Relaxed structures: amorphous La40Si34Hf26 oxide

A learned potential made each cell by melting and quenching, and DFT then relaxed it at 0 K.

A cell of the glass, with its volume free (Hf9La14O63Si12), relaxed in r2SCAN+rVV10:
98
Lattice="11.1799 0 0 0 11.1799 0 0 0 11.1799" pbc="T T T"
O 6.687 1.155 0.028
O 1.086 5.511 0.01
O 2.59 8.958 0.028
O 4.22 6.564 0.189
O 6.117 9.524 0.382
O 10.537 10.633 0.724
La 3.007 1.468 1.006
O 9.443 1.864 1.026
Hf 4.366 4.687 0.998
O 2.365 3.929 1.241
O 8.221 7.988 1.263
Hf 0.57 8.892 1.451
La 4.31 8.321 1.622
Hf 6.335 11.064 1.609
Si 9.789 0.45 1.729
Hf 8.969 6.124 1.745
O 4.733 2.863 1.83
O 4.365 10.921 1.843
O 8.14 4.367 2.08
O 1.805 7.479 2.095
O 1.646 10.54 2.069
Hf 1.509 5.517 2.303
O 8.456 10.878 2.303
O 10.683 5.495 2.462
O 10.9 0.952 2.857
O 3.741 5.398 2.871
O 10.421 8.521 2.882
Hf 8.236 8.847 3.085
O 6.354 9.466 3.07
Si 1.184 0.321 3.301
O 2.471 1.315 3.444
O 6.096 0.969 3.483
La 9.813 3.259 3.482
O 7.96 6.783 3.638
O 1.094 3.916 3.727
O 3.958 8.35 3.987
La 4.405 3.182 4.066
La 4.24 10.56 4.227
O 6.03 5.009 4.602
O 1.482 6.234 4.573
O 0.947 10.584 4.6
Si 7.505 5.691 4.837
O 8.025 2.121 4.929
Si 6.752 1.186 4.961
O 9.02 9.327 4.955
Si 1.348 4.7 5.121
O 8.729 4.682 5.151
La 0.087 8.125 5.225
O 10.818 1.982 5.312
La 4.14 6.548 5.287
O 7.066 10.949 5.739
O 5.391 1.697 5.754
O 2.816 4.226 5.751
O 7.195 6.701 6.132
Si 8.429 10.166 6.226
Hf 0.425 0.495 6.321
O 0.394 4.387 6.399
O 3.774 9.988 6.415
O 2.28 1.303 6.569
O 9.802 7.152 6.704
O 2.655 7.556 6.801
O 9.578 11.16 6.769
La 9.234 2.794 6.948
O 1.134 9.729 6.945
Si 2.621 9.12 7.147
Si 8.269 7.402 7.16
O 7.879 9.011 7.252
Hf 1.784 3.12 7.422
La 4.437 0.675 7.794
O 0.197 1.867 7.934
O 4.536 5.671 8.12
O 3.61 2.823 8.207
O 8.1 6.907 8.692
O 3.183 9.225 8.72
O 6.19 2.329 8.846
O 0.691 7.734 8.756
O 9.335 3.823 8.959
Hf 4.964 4.027 9.044
O 1.381 4.398 9.021
O 6.339 10.853 8.96
La 10.372 5.803 9.181
O 9.747 9.63 9.245
O 8.491 1.294 9.316
La 2.839 6.714 9.43
Si 6.929 1.023 9.58
Si 11.119 8.893 9.594
O 0.972 10.221 9.723
La 10.644 1.001 9.974
Si 2.58 10.029 10.02
O 3.268 0.284 10.087
La 7.71 8.798 10.089
O 3.414 4.179 10.375
Si 1.713 4.047 10.702
O 1.14 2.509 10.79
O 5.908 4.405 10.811
La 8.055 3.506 11.014
O 9.068 5.621 11.049
O 10.89 8.107 11.019

A cell of the glass, with its volume free (Hf9La14O63Si12), relaxed in r2SCAN+rVV10:
98
Lattice="11.1839 0 0 0 11.1839 0 0 0 11.1839" pbc="T T T"
La 1.135 2.45 0.249
O 6.468 6.816 0.181
La 2.612 10.164 0.229
Si 9.187 2.076 0.322
O 3.229 1.168 0.635
O 4.943 9.8 0.643
O 8.518 0.632 0.698
Hf 4.829 7.789 0.66
Hf 6.649 10.898 0.675
O 0.505 0.005 0.806
O 8.994 5.969 0.828
Si 5.142 4.598 0.881
O 1.222 4.646 1.242
O 4.139 5.853 1.163
O 4.058 3.444 1.328
O 5.844 1.464 1.406
O 10.077 2.709 1.503
Si 4.308 1.822 1.585
La 11.089 6.853 1.585
O 6.529 4.59 1.726
O 10.425 9.091 1.976
Hf 2.713 5.109 2.48
La 7.593 6.691 2.629
O 2.196 9.724 2.568
O 6.971 10.101 2.587
O 5.251 8.025 2.693
Hf 0.386 10.567 2.793
O 1.298 1.451 2.899
O 1.924 6.765 3
O 3.947 1.722 3.184
O 9.709 5.602 3.555
Si 5.981 9.249 3.569
O 4.353 4.875 3.693
O 10.222 0.529 3.774
La 10.509 2.948 3.758
Si 2.468 1.951 3.862
La 6.406 3.316 3.983
O 2.155 3.582 4.004
O 4.853 10.091 4.358
O 8.502 2.622 4.548
O 6.938 5.618 4.467
La 2.948 8.55 4.486
O 7.026 8.403 4.562
O 6.253 1.098 4.673
La 8.288 0.201 4.838
O 10.647 7.594 4.798
O 0.906 9.663 4.97
Si 10.057 6.093 5.067
O 2.623 1.224 5.29
Hf 3.583 4.481 5.447
O 11.161 4.994 5.623
Hf 4.666 0.707 5.749
O 4.703 2.866 5.79
O 2.87 6.361 5.824
Si 11.061 8.781 5.855
Hf 6.708 6.88 6.003
O 8.872 6.297 6.176
O 4.951 7.858 6.224
O 9.789 9.795 6.187
O 5.127 5.464 6.631
O 3.54 10.414 6.662
O 2.173 3.918 6.882
Si 0.587 4.311 7.036
Si 3.939 6.798 7.033
O 8.955 0.855 7.128
O 11.044 2.858 7.121
O 0.181 8.071 7.271
O 6.377 11.039 7.282
O 2.914 8.137 7.54
Si 9.765 10.73 7.58
La 1.772 1.176 7.726
O 7.253 7.799 7.818
O 4.42 1.325 7.923
Si 3.523 9.573 8.038
O 6.656 2.516 8.268
O 0.197 5.295 8.268
O 11.154 11.019 8.293
Si 5.986 1.057 8.365
La 8.992 2.915 8.39
La 9.459 7.115 8.428
O 3.647 6.024 8.492
La 4.316 3.737 8.608
O 8.918 9.79 8.612
Hf 6.822 9.523 8.805
O 4.865 9.198 8.872
O 2.459 10.276 9.037
O 8.34 5.187 9.063
La 1.639 7.095 9.194
O 2.307 2.666 9.435
O 6.303 0.321 9.786
O 10.204 1.82 10.228
O 5.567 4.396 10.526
O 10.933 7.847 10.452
O 7.513 9.4 10.728
O 8.122 3.13 10.892
Hf 7.629 5.094 10.88
La 9.988 10.034 10.871
O 3.001 7.861 11.039

A cell of the glass, with its volume free (Hf9La14O63Si12), relaxed in r2SCAN+rVV10:
98
Lattice="11.2037 0 0 0 11.2037 0 0 0 11.2037" pbc="T T T"
O 5.22 5.715 0.183
O 9.845 1.42 0.28
O 3.201 3.98 0.439
La 5.027 7.912 0.363
Hf 9.887 3.518 0.644
La 0.36 7.796 0.594
O 0.798 3.059 0.725
Si 6.333 2.572 0.761
O 6.3 0.931 0.938
O 7.849 3.146 1.018
O 10.205 5.535 1.019
O 9.562 9.669 1.094
O 2.849 1.469 1.426
Si 2.283 2.983 1.407
O 3.312 7.721 1.867
O 5.381 2.946 2.062
La 10.995 0.331 2.185
O 4.894 10.078 2.247
Hf 4.584 0.898 2.338
La 7.317 10.29 2.381
O 10.088 3.481 2.741
O 2.2 3.623 2.882
O 7.818 5.375 2.873
O 6.274 7.709 2.905
Hf 9.912 5.586 2.985
O 0.368 6.898 2.994
O 8.97 0.455 3.315
O 11.108 9.456 3.299
Hf 4.098 8.493 3.497
La 7.712 2.82 3.558
Si 7.321 6.73 3.666
O 6.135 1.065 3.751
O 8.872 7.37 3.891
Si 0.643 8.176 3.987
O 3.628 0.852 4.109
La 3.877 4.837 4.098
O 0.687 0.854 4.194
O 2.171 8.729 4.265
La 0.714 3.074 4.695
O 4.307 6.961 4.659
O 5.856 3.572 4.833
O 7.242 9.657 4.755
O 9.946 4.903 4.925
O 1.635 5.315 5.176
O 7.085 6.244 5.23
La 9.519 10.021 5.192
O 4.604 9.657 5.28
Hf 4.929 1.736 5.382
O 11.085 7.944 5.409
O 3.192 2.934 5.623
La 2.219 10.819 5.669
Hf 9.33 6.629 5.907
Si 6.105 9.964 5.877
O 6.29 0.365 6.261
O 4.408 5.141 6.492
O 10.981 2.034 6.695
O 7.846 3.124 6.671
Hf 6.474 4.775 6.651
Si 1.265 5.625 6.7
O 0.034 10.566 6.865
O 3.802 0.718 7.042
O 9.126 8.311 7.016
O 8.882 0.44 7.082
O 10.908 5.961 7.14
La 4.237 7.508 7.066
O 6.245 9.054 7.206
O 5.491 2.886 7.308
Si 10.474 0.682 7.422
O 8.348 5.642 7.39
O 2.056 6.809 7.409
Hf 3.554 3.61 7.538
O 1.504 4.204 7.546
O 2.434 9.401 7.728
Hf 7.118 1.514 7.774
La 9.778 3.824 7.796
O 6.011 6.22 8.066
La 0.266 8.266 8.198
La 7.54 7.716 8.612
Si 4.081 0.883 8.686
O 5.677 0.818 8.943
O 10.681 0.846 9.036
O 3.269 2.252 9.016
O 8.372 2.042 9.293
O 3.813 4.785 9.295
Si 2.835 9.494 9.323
O 4.002 8.372 9.544
O 3.418 10.959 9.64
Si 9.368 0.972 10.014
O 10.331 3.944 9.963
La 1.41 4.534 9.991
O 9.714 8.313 10.023
O 8.622 10.736 10.033
O 0.804 6.62 10.056
O 1.484 9.244 10.203
O 5.623 3.211 10.642
Si 4.539 4.442 10.719
Si 8.822 9.357 10.895
O 7.322 8.757 11.114

A cell of the glass, with its volume free (Hf9La14O63Si12), relaxed in r2SCAN+rVV10:
98
Lattice="11.1355 0 0 0 11.1355 0 0 0 11.1355" pbc="T T T"
O 4.113 9.325 0.018
La 10.858 0.233 0.109
O 8.78 2.006 0.148
O 10.352 8.779 0.426
Si 3.055 3.332 0.732
La 4.397 0.547 0.827
O 9.071 6.124 1.009
O 2.221 6.963 1.09
O 7.51 8.298 1.144
O 5.008 6.379 1.192
O 6.492 4.251 1.421
O 2.482 2.059 1.549
Hf 3.837 8.146 1.549
O 6.561 0.247 1.852
O 3.797 4.202 1.897
Hf 9.414 7.852 1.875
O 0.523 5.223 2.04
O 10.226 3.062 2.104
Si 5.2 4.999 2.068
La 7.81 2.248 2.291
O 9.016 10.114 2.326
Si 1.358 6.586 2.424
Hf 6.971 9.635 2.625
O 2.684 9.292 2.662
O 0.267 11.033 2.699
O 0.207 7.737 2.815
O 5.335 8.426 2.878
Si 10.894 4.173 3.051
O 4.174 0.457 3.28
Si 9.943 10.88 3.424
O 9.688 5.069 3.721
O 5.438 5.244 3.674
O 2.317 6.413 3.707
La 2.197 1.668 3.857
O 8.091 8.163 3.876
Hf 1.227 9.411 3.943
O 9.147 0.992 4.024
O 0.822 3.67 4.151
O 7.702 3.425 4.402
Si 5.195 0.314 4.523
O 6.325 10.263 4.512
O 6.034 1.722 4.569
O 10.288 9.737 4.573
Si 8.707 4.589 4.896
La 5.929 7.305 4.912
O 3.726 3.217 5.037
O 1.491 11.025 5.05
Hf 5.636 3.685 5.196
O 7.687 5.654 5.533
La 2.314 4.941 5.57
O 1.293 8.401 5.706
Hf 8.988 8.53 5.679
O 10.219 6.837 5.793
O 4.272 0.127 5.881
O 9.602 3.965 6.125
La 8.012 1.382 6.273
O 4.977 5.552 6.416
Si 0.414 7.393 6.61
O 7.376 7.927 6.723
O 8.817 10.214 6.763
O 6.219 3.102 6.958
O 1.068 3.425 7.128
La 0.176 10.732 7.073
O 10.226 1.699 7.181
Si 10.6 3.267 7.304
O 1.35 6.289 7.288
Si 4.753 0.127 7.443
O 6.388 0.15 7.36
O 10.617 8.323 7.606
La 8.631 5.815 7.784
O 2.256 0.045 7.942
Si 5.033 5.526 8.083
O 4.419 1.512 8.244
O 4.532 9.946 8.39
O 4.042 4.277 8.512
O 10.031 4.126 8.562
La 7.198 9.467 8.567
O 7.767 2.361 8.8
O 6.474 5.039 8.823
O 4.582 6.88 8.801
La 2.22 2.199 9.01
Hf 5.73 2.846 8.964
O 8.593 7.555 9.391
Hf 2.706 9.915 9.44
O 0.215 10.147 9.417
O 1.722 8.2 9.53
La 2.382 6.09 9.673
Hf 10.723 8.132 9.731
O 8.487 11.01 9.795
O 0.033 6.209 9.978
Si 7.889 1.347 10.085
O 0.237 2.098 10.095
O 6.271 1.373 10.434
O 2.412 0.272 10.656
O 4.152 2.77 10.774
O 1.949 4.106 10.967
La 10.578 4.074 10.965
La 7.09 6.359 11.109

A cell of the glass, with its volume free (Hf10La14O65Si12), relaxed in r2SCAN+rVV10:
101
Lattice="11.2049 0 0 0 11.2049 0 0 0 11.2049" pbc="T T T"
O 9.1 10.287 0.025
O 1.283 2.217 0.069
O 10.586 7.484 0.13
O 1.794 6.305 0.168
Si 2.782 9.996 0.18
Si 2.829 2.7 0.304
La 10.045 4.989 0.341
La 0.045 0.073 0.479
Si 6.783 4.684 0.599
La 3.942 6.972 0.554
O 3.963 1.591 0.76
O 4.164 9.423 0.808
Hf 8.075 2.078 0.889
O 8.158 8.409 1.302
O 7.609 5.87 1.42
O 2.15 10.796 1.478
O 6.321 3.454 1.575
O 2.751 3.662 1.69
O 8.965 3.584 1.919
O 7.106 0.441 2.127
Hf 8.686 10.316 2.087
O 9.625 1.038 2.15
O 0.134 4.28 2.209
La 4.724 0.018 2.343
Si 7.545 7.269 2.266
O 6.024 7.723 2.541
O 10.699 9.618 2.488
Si 1.496 3.647 2.74
O 3.912 6.092 2.748
O 1.018 2.148 3.153
La 4.745 3.907 3.206
Hf 10.087 2.831 3.392
O 8.572 7.006 3.506
La 1.232 11.072 3.948
O 0.466 6.781 4.04
Hf 10.266 8.251 4.039
O 8.557 9.712 3.956
O 4.098 1.866 4.116
O 1.966 4.476 4.091
Hf 4.901 7.084 4.119
O 3.465 10.25 4.116
O 8.343 2.855 4.411
O 5.847 5.46 4.556
O 10.586 4.47 4.824
O 10.411 1.374 4.9
Si 0.768 5.404 4.856
La 8.136 5.099 5.037
O 6.128 8.602 5.089
La 8.046 0.481 5.226
O 11.126 9.644 5.163
O 5.618 0.198 5.383
O 3.626 7.839 5.488
Si 4.789 1.613 5.574
O 5.903 2.849 5.744
Hf 4.424 9.709 5.767
O 10 7.484 6.109
O 1.155 0.702 6.384
O 1.26 5.563 6.422
Si 10.853 1.302 6.466
Si 6.993 8.364 6.481
O 7.401 6.834 6.733
O 8.057 9.552 6.675
O 3.903 1.634 6.898
O 9.803 0.134 6.986
Hf 10.259 9.26 7.031
Si 6.722 2.955 7.226
O 7.779 4.192 7.217
O 3.359 10.038 7.349
O 7.327 1.486 7.45
O 10.651 2.565 7.464
O 5.691 8.66 7.501
La 2.658 7.597 7.698
La 3.128 3.816 7.838
O 0.882 9.404 7.791
La 10.339 5.635 7.855
O 4.147 5.796 7.988
Hf 1.848 11.136 8.206
O 5.603 3.364 8.338
O 1.922 1.978 8.631
La 6.404 5.728 8.728
O 9.439 9.112 8.889
O 0.721 7.048 9.074
La 8.465 0.201 9.163
Si 5.605 8.932 9.166
O 0.074 0.292 9.338
O 5.96 10.479 9.334
Hf 0.14 2.386 9.446
O 11.123 4.356 9.583
O 8.889 6.313 9.607
O 4.211 8.212 9.564
La 4.943 1.346 9.653
O 6.812 8.044 9.841
O 2.894 10.933 10.056
O 3.458 3.442 10.233
Hf 8.808 8.159 10.45
O 6.968 1.382 10.602
O 9.688 1.933 10.716
Si 0.872 7.41 10.663
O 7.843 4.01 10.803
O 1.639 8.87 10.953
O 5.582 5.451 11.062

A cell of the glass, with its volume free (Hf9La14O63Si12), relaxed in r2SCAN+rVV10:
98
Lattice="11.1861 0 0 0 11.1861 0 0 0 11.1861" pbc="T T T"
O 0.769 4.261 0.496
Si 1.94 8.34 0.486
O 11.175 1.936 0.613
Hf 11.021 10.917 0.579
O 3.501 8.001 0.688
O 8.973 11.065 0.67
O 1.05 6.993 0.962
O 8.675 7.366 0.991
O 3.869 4.244 1.059
Si 6.915 2.578 1.281
O 1.421 9.671 1.319
O 5.483 1.757 1.372
La 5.13 6.185 1.358
O 9.599 4.594 1.783
O 6.542 4.07 1.931
La 4.656 10.43 2.066
Hf 11.123 3.377 2.243
O 8.019 2.013 2.373
Si 9.018 7.604 2.537
O 10.753 0.176 2.558
Si 0.883 6.622 2.572
Hf 8.641 0.147 2.702
O 5.515 8.169 2.717
O 10.581 7.272 2.892
O 0.861 5.088 3.017
O 8.869 9.153 3.04
O 6.797 10.581 2.952
La 4.395 3.286 3.111
O 3.209 0.646 3.359
O 1.482 2.622 3.399
O 1.884 7.513 3.405
O 4.343 5.54 3.459
O 7.967 6.88 3.53
La 8.025 4.399 3.689
La 0.423 9.555 3.825
O 10 3.017 4.011
Hf 6.84 8.765 4.052
Si 2.229 1.469 4.318
O 9.286 0.062 4.702
O 6.257 3.221 4.702
O 5.016 9.631 4.728
La 3.878 7.434 4.783
O 1.011 0.633 5.074
O 2.108 9.27 5.219
Hf 10.474 1.622 5.376
O 2.932 2.439 5.426
La 1.512 4.511 5.393
O 6.271 7.292 5.537
O 10.365 8.816 5.885
O 7.271 9.748 5.944
O 10.825 6.035 5.99
O 7.582 4.978 6.192
O 3.392 5.674 6.297
O 0.04 3.054 6.543
Hf 5.403 10.566 6.47
O 6.154 1.144 6.606
Si 7.17 6.507 6.604
Hf 9.045 10.242 6.567
O 3.427 11.116 6.643
Hf 6.38 3.099 6.661
Si 10.268 7.382 6.693
Si 2.523 9.74 6.686
O 8.633 7.209 6.877
O 9.734 0.85 7.098
O 3.486 8.541 7.191
O 4.825 3.819 7.706
O 2.209 3.946 7.703
La 9.673 4.517 7.672
Si 3.539 4.888 7.717
O 1.295 10.183 7.651
La 2.143 1.607 7.847
O 8.048 2.96 7.804
O 6.367 6.432 8.031
O 10.92 7.499 8.176
O 5.451 9.892 8.384
O 9.262 9.72 8.504
O 3.628 5.773 9.053
Hf 0.073 9.359 9.079
O 4.448 1.034 9.312
La 4.159 8.01 9.361
La 8.9 1.499 9.532
O 8.478 5.824 9.499
O 7.089 0.144 9.646
O 10.646 3.439 9.615
Si 6.869 6.099 9.59
Si 5.491 11.028 9.611
O 0.078 0.16 9.799
O 2.035 2.464 10.06
O 1.768 8.581 10.063
O 6.441 7.498 10.346
La 4.499 3.234 10.406
O 6.027 5.004 10.378
La 8.015 9.235 10.569
Si 0.655 2.991 10.667
O 10.448 9.075 10.919
O 5.187 10.127 10.94
O 7.493 2.631 10.981
La 10.16 5.81 11.134
